Relaxed surfaces of RbVN2 (Pbca)

Miller indices refer to the conventional cell with roughly a = 5.7 Å, b = 11.4 Å, c = 16.2 Å. A slab's termination, or an adsorbate's site, needn't be the most stable one. Unless it was free, the lattice is the bulk crystal's, which may come from another functional.

A (120) slab (96 N, 48 Rb and 48 V atoms), relaxed in r2SCAN+rVV10 with the first 78 atoms held:
192
Lattice="16.2315 0 0 0 16.2458 0 0 0 28.1849" pbc="T T F"
N 2.183 3.975 11.838
N 6.225 16.099 11.797
N 11.886 1.874 11.863
N 16.013 5.659 12.011
N 14.049 7.828 12.045
N 3.77 9.884 11.975
N 10.007 11.848 11.984
N 6.225 8.316 12.139
N 12.461 10.28 12.148
N 2.183 12.336 12.078
N 0.219 14.505 12.112
N 4.346 2.044 12.261
N 10.007 4.066 12.327
N 14.049 16.189 12.285
N 8.335 14.192 12.424
Rb 3.048 6.931 12.934
V 7.101 6.983 12.946
Rb 11.163 6.887 12.978
V 15.217 6.898 13.03
Rb 7.115 11.115 13.05
V 11.166 2.946 13.1
Rb 15.231 2.94 13.102
V 3.05 2.989 13.054
Rb 7.115 2.995 13.052
V 3.05 11.114 13.056
V 11.166 11.067 13.098
Rb 15.231 11.065 13.104
V 7.101 15.283 13.124
Rb 11.163 15.25 13.22
V 15.217 15.198 13.209
Rb 3.048 15.294 13.176
N 0.219 7.989 13.73
N 1.891 1.869 13.827
N 12.461 3.891 13.894
N 5.933 5.991 13.869
N 8.335 7.675 14.042
N 4.346 11.9 14.006
N 14.341 13.865 14.015
N 7.897 0.276 14.143
N 10.299 9.845 14.076
N 5.933 14.353 14.109
N 1.891 10.332 14.17
N 11.886 12.297 14.179
N 10.299 1.96 14.316
N 3.77 4.061 14.291
N 14.341 6.082 14.357
N 16.013 16.208 14.454
Rb 5.068 8.948 14.965
Rb 13.184 8.903 15.009
V 1.014 8.999 14.976
Rb 1 5.011 15.083
V 5.066 5.005 15.085
Rb 9.116 4.957 15.133
V 13.181 4.963 15.131
V 9.13 8.914 15.06
Rb 1 13.132 15.081
V 5.066 13.13 15.087
Rb 9.116 13.082 15.135
V 13.181 13.084 15.129
V 9.13 0.969 15.239
V 1.014 1.054 15.155
Rb 5.068 1.065 15.206
Rb 13.184 1.02 15.251
N 7.897 10.006 15.761
N 6.225 3.886 15.858
N 11.886 5.907 15.924
N 2.183 8.008 15.9
N 3.77 13.917 16.037
N 10.007 15.881 16.046
N 2.183 0.123 16.14
N 16.013 9.692 16.073
N 14.049 11.861 16.106
N 0.219 2.292 16.174
N 6.225 12.349 16.201
N 12.461 14.313 16.209
N 14.049 3.976 16.346
N 4.346 6.077 16.322
N 10.007 8.098 16.388
N 14.733 3.035 7.524
Rb 15.302 5.781 7.745
Rb 11.925 2.604 8.243
N 10.009 0.086 8.413
N 0.458 1.264 8.424
N 12.578 6.03 8.482
N 4.356 14.127 8.496
N 8.389 9.97 8.722
N 13.71 12.382 8.697
Rb 2.874 2.827 8.805
V 15.543 2.463 8.881
N 5.12 4.961 8.857
Rb 15.167 15.084 8.892
Rb 7.19 15.212 8.871
Rb 7.256 7.219 9.049
V 3.17 15.114 9.018
V 11.043 15.233 9.015
V 6.394 3.628 9.058
V 3.816 6.297 9.108
V 11.356 6.9 9.072
V 7.233 11.042 9.127
Rb 11.121 11.107 9.144
V 14.9 11.376 9.172
Rb 3.155 11.501 9.165
N 5.796 2.166 9.763
N 0.195 3.913 9.772
N 2.263 5.912 9.774
N 1.929 14.127 9.808
N 12.405 16.008 9.834
N 7.882 4.002 9.881
N 4.414 7.702 9.936
N 14.33 9.868 9.937
N 10.188 5.833 9.966
N 5.845 10.259 9.981
N 11.865 8.244 10.131
N 7.842 12.413 10.088
N 3.803 0.079 10.207
N 14.286 1.883 10.176
N 16.1 12.189 10.234
N 10.198 14.103 10.155
Rb 9.098 1.171 10.912
Rb 13.371 4.73 10.921
V 1.031 4.915 10.856
V 13.161 0.896 11.027
V 5.066 0.998 11.019
V 9.101 4.909 10.978
Rb 0.872 8.893 10.951
V 5.057 9.053 11.021
V 13.194 9.04 11.054
V 1.018 13.278 11.085
Rb 1.022 0.872 11.172
V 9.103 13.158 11.16
Rb 9.232 8.985 11.271
Rb 5.169 13.273 11.252
Rb 13.053 13.332 11.313
Rb 5.031 4.84 11.559
N 7.975 6.022 11.756
N 8.256 1.93 16.429
Rb 11.201 3.111 16.626
Rb 3.179 10.865 16.872
Rb 11.063 10.925 16.933
Rb 7 15.212 16.914
Rb 15.21 7.08 17.013
V 7.129 11.039 17.024
V 15.213 10.919 17.1
V 3.037 15.157 17.13
V 7.131 3.043 17.207
V 11.165 6.953 17.166
V 3.07 7.055 17.158
V 11.175 15.144 17.164
Rb 15.359 15.304 17.234
V 15.2 3.036 17.329
Rb 2.86 3.221 17.264
Rb 7.134 6.78 17.273
N 1.945 6.068 18.009
N 12.428 7.872 17.978
N 6.033 10.095 18.03
N 0.131 12.009 17.951
N 8.39 11.785 18.097
N 4.367 15.953 18.054
N 11.818 0.25 18.249
N 6.043 2.118 18.219
N 10.387 13.939 18.204
N 1.901 14.329 18.248
N 8.35 3.949 18.304
N 13.968 2.039 18.411
N 16.037 4.038 18.413
N 10.435 5.786 18.422
N 3.827 8.189 18.351
N 14.302 10.07 18.377
Rb 13.077 12.696 19.02
V 1.332 12.821 19.013
Rb 5.11 13.091 19.041
Rb 8.975 0.732 19.136
V 4.876 1.051 19.113
V 12.416 1.655 19.076
V 9.837 4.323 19.127
V 8.998 13.155 19.058
V 5.189 8.964 19.17
V 13.061 9.083 19.167
N 11.112 2.991 19.327
V 0.689 5.488 19.304
Rb 9.042 8.985 19.314
Rb 1.064 9.113 19.293
Rb 13.357 5.125 19.38
N 2.521 11.815 19.488
N 7.842 14.227 19.463
N 3.653 1.921 19.703
N 11.875 10.071 19.689
N 15.773 6.687 19.761
N 6.222 7.865 19.772
Rb 4.306 5.348 19.942
Rb 0.93 2.171 20.44
N 1.499 4.916 20.661

A (121) slab (96 N, 48 Rb and 48 V atoms), relaxed in r2SCAN+rVV10 with the first 74 atoms held:
192
Lattice="16.2458 0 0 4.0329 16.7319 0 0 0 28.1235" pbc="T T F"
V 5.132 0.253 11.827
V 13.257 0.254 11.825
N 12.289 14.075 11.794
Rb 0.952 0.221 11.942
N 14.197 11.876 11.89
Rb 11.376 10.595 12.241
N 18.409 15.673 12.294
V 7.195 10.564 12.357
V 15.316 10.563 12.359
N 4.071 13.474 12.39
N 2.054 5.533 12.496
N 4.397 7.262 12.476
Rb 3.013 10.537 12.476
N 9.946 15.59 12.626
V 9.263 4.21 12.703
Rb 5.13 4.198 12.808
Rb 13.251 4.198 12.81
N 12.18 7.178 12.808
N 14.372 9.114 12.814
V 17.209 4.167 12.877
N 4.346 1.279 13.063
N 12.185 0.652 13.2
N 5.965 9.603 13.23
V 11.28 14.544 13.195
N 10.255 2.852 13.315
Rb 7.147 14.505 13.293
Rb 15.267 14.504 13.295
V 19.225 14.5 13.369
N 1.893 2.794 13.548
N 8.418 11.168 13.516
Rb 9.359 8.142 13.721
N 16.302 11.11 13.749
V 5.179 8.116 13.838
V 13.3 8.115 13.84
Rb 17.242 8.084 13.955
N 10.587 13.081 13.96
N 15.97 4.691 14.058
N 8.57 5.14 14.066
Rb 7.298 1.747 14.168
N 17.986 13.482 14.164
V 3.116 1.715 14.286
V 11.241 1.716 14.284
Rb 15.181 1.689 14.403
N 12.271 15.453 14.375
N 6.401 7.037 14.575
N 3.91 15.395 14.608
N 14.286 6.979 14.808
Rb 5.181 12.058 14.83
V 9.348 12.063 14.755
Rb 13.306 12.059 14.828
N 2.329 0.228 14.893
N 12.355 9.179 14.924
V 17.293 12.019 14.928
N 3.949 8.552 15.061
V 7.332 5.665 15.247
N 10.169 0.717 15.31
N 12.36 2.653 15.316
Rb 3.164 5.633 15.316
Rb 11.289 5.634 15.314
V 15.277 5.621 15.421
N 18.627 10.973 15.498
N 3.897 2.57 15.648
N 6.24 4.298 15.627
Rb 9.315 16.026 15.648
N 8.257 13.089 15.734
N 10.164 10.89 15.83
V 5.132 15.999 15.767
V 13.257 16 15.765
Rb 17.198 15.968 15.882
Rb 7.343 9.61 16.181
N 14.376 14.687 16.234
V 3.162 9.578 16.297
V 11.283 9.578 16.299
N 16.284 12.488 16.33
N 15.74 15.576 7.884
Rb 15.127 11.817 7.982
N 8.541 8.499 8.583
Rb 7.018 11.377 8.606
Rb 17.499 5.268 8.798
Rb 8.831 5.526 8.775
N 17.752 10.363 8.819
V 18.531 11.945 8.77
V 10.425 12.449 8.75
N 17.443 13.314 8.8
Rb 11.495 1.632 8.882
N 6.104 6.524 8.907
N 9.058 13.775 8.911
V 5.177 5.215 9.039
V 14.303 6.249 9.12
N 9.847 10.931 9.15
Rb 19.251 16.028 9.116
N 16.295 2 9.236
N 15.627 7.625 9.189
Rb 11.455 15.887 9.245
V 16.071 14.813 9.256
N 8.5 2.01 9.404
N 6.155 3.803 9.389
N 14.795 4.637 9.351
N 12.037 12.553 9.443
V 7.65 14.87 9.445
V 16.996 8.842 9.804
V 9.25 9.214 9.84
Rb 13.191 9.388 9.832
N 3.751 12.127 9.798
Rb 4.931 8.917 9.91
N 14.522 13.966 9.924
N 12.865 6.528 10.033
N 6.131 14.136 9.977
V 15.302 2.866 10.21
N 3.763 5.512 10.2
V 7.277 2.656 10.308
Rb 2.992 2.595 10.444
N 8.034 16.131 10.533
N 16.398 16.127 10.532
N 2.002 7.852 10.602
N 10.494 8.105 10.666
V 13.308 13.085 10.755
V 4.986 12.953 10.919
N 6.286 1.206 11.023
N 16.326 9.865 11.04
N 14.118 1.679 11.096
N 7.962 9.632 11.112
V 11.396 6.722 11.266
V 3.065 6.567 11.441
N 16.401 3.579 11.453
Rb 7.28 6.71 11.513
N 6.198 11.869 11.525
Rb 9.189 12.912 11.473
Rb 17.219 12.924 11.462
Rb 9.518 0.353 11.682
N 10.299 5.366 11.659
N 7.929 3.569 11.767
Rb 15.415 6.594 11.882
Rb 9.125 3.237 16.241
N 16.611 6.262 16.356
Rb 15.023 9.478 16.441
N 14.241 4.465 16.464
Rb 1.015 3.121 16.611
N 6.13 14.694 16.599
V 5.23 3.264 16.683
N 8.139 6.253 16.671
Rb 11.355 13.639 16.661
Rb 19.384 13.652 16.65
V 13.145 3.109 16.857
N 0.333 0.199 17.011
N 10.422 8.153 17.028
N 18.254 8.625 17.101
N 12.247 16.698 17.084
V 7.342 13.61 17.205
V 15.265 13.478 17.369
N 14.046 1.727 17.458
N 6.292 1.98 17.522
N 4.294 10.432 17.591
N 12.175 10.436 17.592
Rb 5.303 7.236 17.68
V 17.263 7.175 17.815
N 4.531 4.319 17.924
V 9.238 6.965 17.913
N 11.676 3.303 18.091
N 6.197 12.427 18.147
Rb 3.364 0.914 18.213
N 14.051 12.597 18.199
Rb 11.349 0.444 18.291
V 15.291 0.617 18.284
V 7.545 0.989 18.32
N 8.576 14.437 18.325
N 2.14 6.028 18.735
N 16.04 7.821 18.72
V 4.677 11.693 18.679
N 16.536 14.01 18.681
N 9.745 5.195 18.773
N 8.914 2.207 18.935
N 8.245 7.832 18.887
Rb 17.118 10.676 18.879
V 12.502 11.75 18.868
V 10.237 3.582 19.004
Rb 9.322 10.535 19.008
N 18.726 15.632 18.974
V 3.118 4.616 19.085
N 2.19 3.307 19.217
Rb 13.045 8.199 19.241
N 3.269 12.788 19.212
Rb 15.709 4.305 19.348
Rb 7.042 4.563 19.326
N 11.13 13.249 19.323
N 10.821 16.2 19.304
V 18.148 14.114 19.373
V 10.042 14.619 19.354
N 16 1.332 19.541
Rb 5.309 15.186 19.518
Rb 13.446 14.746 20.141
N 12.834 10.987 20.24

A (010) slab (32 N, 16 Rb and 16 V atoms), relaxed in r2SCAN+rVV10 with the first 28 atoms held:
64
Lattice="5.7235 0 0 0 16.2315 0 0 0 27.1482" pbc="T T F"
N 3.063 3.77 12.046
N 0.201 4.346 12.046
Rb 4.291 9.116 12.089
V 1.432 11.166 12.095
V 4.294 13.181 12.095
Rb 1.429 15.231 12.089
Rb 4.294 1 12.163
V 1.43 3.05 12.158
V 4.291 5.066 12.158
Rb 1.433 7.115 12.163
N 5.523 11.886 12.206
N 2.661 12.461 12.206
N 1.672 10.007 13.434
N 4.534 14.341 13.434
N 1.262 2.183 13.714
N 4.124 5.933 13.714
N 5.433 8.335 14.787
N 2.571 16.013 14.787
V 1.305 9.13 14.949
V 4.167 15.217 14.949
Rb 4.122 3.048 15.04
Rb 1.261 5.068 15.04
Rb 4.122 11.163 14.977
Rb 1.261 13.184 14.977
V 1.305 1.014 15.068
V 4.167 7.101 15.068
N 5.433 0.219 15.229
N 2.571 7.897 15.229
N 1.655 2.212 8.176
N 4.516 5.903 8.176
Rb 4.507 2.984 8.833
Rb 1.646 5.132 8.833
N 3.153 8.402 9.008
N 0.291 15.945 9.008
V 1.599 9.05 9.238
V 4.461 15.297 9.238
V 1.586 1.071 9.325
V 4.447 7.045 9.325
N 3.261 0.213 9.549
N 0.399 7.903 9.549
Rb 4.442 11.013 9.472
Rb 1.58 13.334 9.472
N 1.591 10.424 10.413
N 4.453 13.924 10.413
N 1.163 1.842 10.909
N 4.024 6.274 10.909
N 1.272 10.267 16.244
N 4.133 14.08 16.244
N 1.669 2.036 16.622
N 4.531 6.079 16.622
Rb 4.203 0.66 17.848
Rb 1.341 7.456 17.848
V 1.336 3.148 17.862
N 5.362 3.618 17.883
N 2.5 4.498 17.883
V 4.198 4.968 17.862
V 1.27 11.084 17.934
V 4.132 13.263 17.934
N 2.701 12.174 18.119
N 5.563 12.174 18.119
N 1.273 9.926 19.15
N 4.135 14.421 19.15
Rb 4.136 10.276 19.84
Rb 1.274 14.071 19.84

A (101) slab (64 N, 32 Rb and 32 V atoms), relaxed in r2SCAN+rVV10 with the first 48 atoms held:
128
Lattice="11.5279 0 0 0 17.211 0 0 0 26.3447" pbc="T T F"
N 7.352 10.814 11.256
N 4.456 11.065 11.422
V 2.942 12.014 11.367
Rb 5.727 3.379 11.492
Rb 11.491 3.38 11.489
N 5.684 8.421 11.538
V 8.706 11.93 11.604
N 0.08 0.358 11.729
N 5.844 16.893 11.917
V 2.942 5.321 12.041
N 11.448 8.83 12.108
N 10.22 6.186 12.224
Rb 5.727 13.871 12.157
Rb 11.491 13.872 12.154
V 8.706 5.238 12.279
N 1.588 6.438 12.389
N 4.456 6.026 12.679
N 7.352 6.325 12.708
Rb 2.851 15.859 12.676
N 2.661 3.737 12.826
V 0.031 7.2 12.836
V 5.795 7.199 12.838
N 2.661 12.756 12.971
Rb 8.615 15.746 12.997
Rb 2.913 9.159 13.348
N 8.867 12.15 13.374
V 5.733 0.495 13.506
V 11.497 0.494 13.509
N 8.867 3.957 13.519
N 4.176 1.369 13.636
N 7.072 1.668 13.665
Rb 8.677 9.046 13.669
N 9.94 1.256 13.955
N 1.308 1.508 14.121
V 2.822 2.457 14.066
Rb 0.037 11.033 14.191
Rb 5.801 11.034 14.188
N 0.08 16.075 14.237
V 8.586 2.373 14.303
N 5.684 8.012 14.428
N 11.448 7.336 14.616
V 2.822 12.975 14.74
N 5.844 16.484 14.807
Rb 0.037 4.314 14.856
Rb 5.801 4.315 14.853
N 7.072 13.84 14.923
V 8.586 12.891 14.978
N 4.176 14.092 15.088
V 11.368 2.556 8.128
V 5.671 2.469 8.184
N 8.771 13.827 8.215
N 4.014 3.121 8.277
Rb 2.938 10.759 8.303
N 9.923 3.367 8.382
N 6.771 3.726 8.395
N 8.574 6.005 8.425
Rb 8.647 10.85 8.375
N 1.165 3.662 8.62
V 2.794 4.292 8.715
V 8.445 4.454 8.92
Rb 5.927 13.093 8.862
Rb 11.441 13.139 8.869
N 11.447 1.076 8.997
N 5.66 9.906 9.037
Rb 5.821 6.596 9.093
N 0.048 9.364 9.209
Rb 11.316 6.339 9.251
N 5.843 1.237 9.366
V 2.873 14.917 9.396
V 8.625 14.73 9.581
N 7.109 15.831 9.565
N 4.27 15.842 9.755
N 3.008 13.275 9.944
N 1.422 15.716 9.887
N 10.123 15.79 9.997
V 5.81 16.759 10.147
V 11.489 16.814 10.131
N 3.112 5.136 10.176
Rb 2.847 8.156 10.316
Rb 2.848 1.343 10.449
Rb 8.657 1.358 10.506
Rb 8.676 8.099 10.463
N 8.445 4.44 10.72
V 5.793 10.049 10.717
V 0.036 10.061 10.731
N 10.198 11.267 10.888
N 8.391 13.544 10.947
N 1.652 10.927 10.955
N 3.137 11.362 15.398
N 9.876 13.978 15.39
N 1.33 13.638 15.457
N 3.083 3.255 15.625
V 11.492 14.844 15.614
V 5.735 14.856 15.628
Rb 2.871 6.336 15.839
Rb 8.68 6.351 15.895
Rb 2.852 16.806 15.882
Rb 8.681 16.749 16.029
N 8.416 2.558 16.168
V 0.039 8.092 16.214
V 5.718 8.146 16.198
N 1.405 9.115 16.348
N 8.52 11.631 16.401
N 10.106 9.189 16.458
N 7.258 9.063 16.59
N 4.419 9.075 16.78
V 2.903 10.175 16.763
V 8.655 9.989 16.949
N 5.685 6.457 16.979
Rb 0.212 1.355 17.093
N 11.48 15.541 17.136
Rb 5.707 1.098 17.252
N 0.081 6.618 17.348
N 5.868 15 17.308
V 3.083 3.24 17.425
Rb 0.087 11.766 17.476
Rb 5.601 11.812 17.482
V 8.734 3.402 17.629
N 10.363 4.033 17.725
N 2.954 1.69 17.92
N 4.757 3.968 17.95
N 1.605 4.327 17.963
Rb 2.881 14.055 17.97
Rb 8.59 14.146 18.041
N 7.514 4.574 18.068
N 2.757 11.079 18.13
V 0.16 5.139 18.217
V 5.857 5.225 18.161
